Relaxed crystal structures

Zr3CP (Cmcm), relaxed in r2SCAN:
{"group": "Cmcm", "cell": {"a": 3.48, "b": 11.048, "c": 8.671}, "sites": [["Zr", "4c", 0, 0.0654, 0.25], ["Zr", "8f", 0, 0.3674, 0.058], ["C", "4a", 0, 0, 0], ["P", "4c", 0, 0.7467, 0.25]]}

ZrFeP (Pnma), relaxed in r2SCAN:
{"group": "Pnma", "cell": {"a": 6.412, "b": 3.598, "c": 7.571}, "sites": [["Zr", "4c", 0.0304, 0.25, 0.173], ["Fe", "4c", 0.1326, 0.25, 0.5624], ["P", "4c", 0.2699, 0.25, 0.8754]]}

ZrFeP (Pnma), no spin, relaxed in r2SCAN:
{"group": "Pnma", "cell": {"a": 6.306, "b": 3.75, "c": 7.007}, "sites": [["Zr", "4c", 0.0121, 0.25, 0.1875], ["Fe", "4c", 0.1445, 0.25, 0.5626], ["P", "4c", 0.284, 0.25, 0.8906]]}

Zr4PS5 (C2/m), relaxed in r2SCAN:
{"group": "C2/m", "cell": {"a": 15.963, "b": 3.687, "c": 7.369, "beta": 102.45}, "sites": [["Zr", "4i", 0.1653, 0, 0.0869], ["Zr", "4i", 0.499, 0, 0.7563], ["P", "2a", 0, 0, 0], ["S", "2c", 0, 0, 0.5], ["S", "4i", 0.3313, 0, 0.1687], ["S", "4i", 0.3348, 0, 0.6742]]}

Zr4PS5 (F222), relaxed in r2SCAN:
{"group": "F222", "cell": {"a": 10.348, "b": 7.323, "c": 21.971}, "sites": [["Zr", "8g", 0, 0, 0.0804], ["Zr", "8g", 0, 0, 0.2503], ["Zr", "8h", 0.25, 0.25, 0.1636], ["Zr", "8h", 0.25, 0.25, -0.0002], ["P", "8f", 0, 0.2584, 0], ["S", "8i", 0.25, 0.0014, 0.25], ["S", "16k", -0.002, 0.2492, 0.3332], ["S", "16k", 0.2525, 0.0029, 0.9155]]}
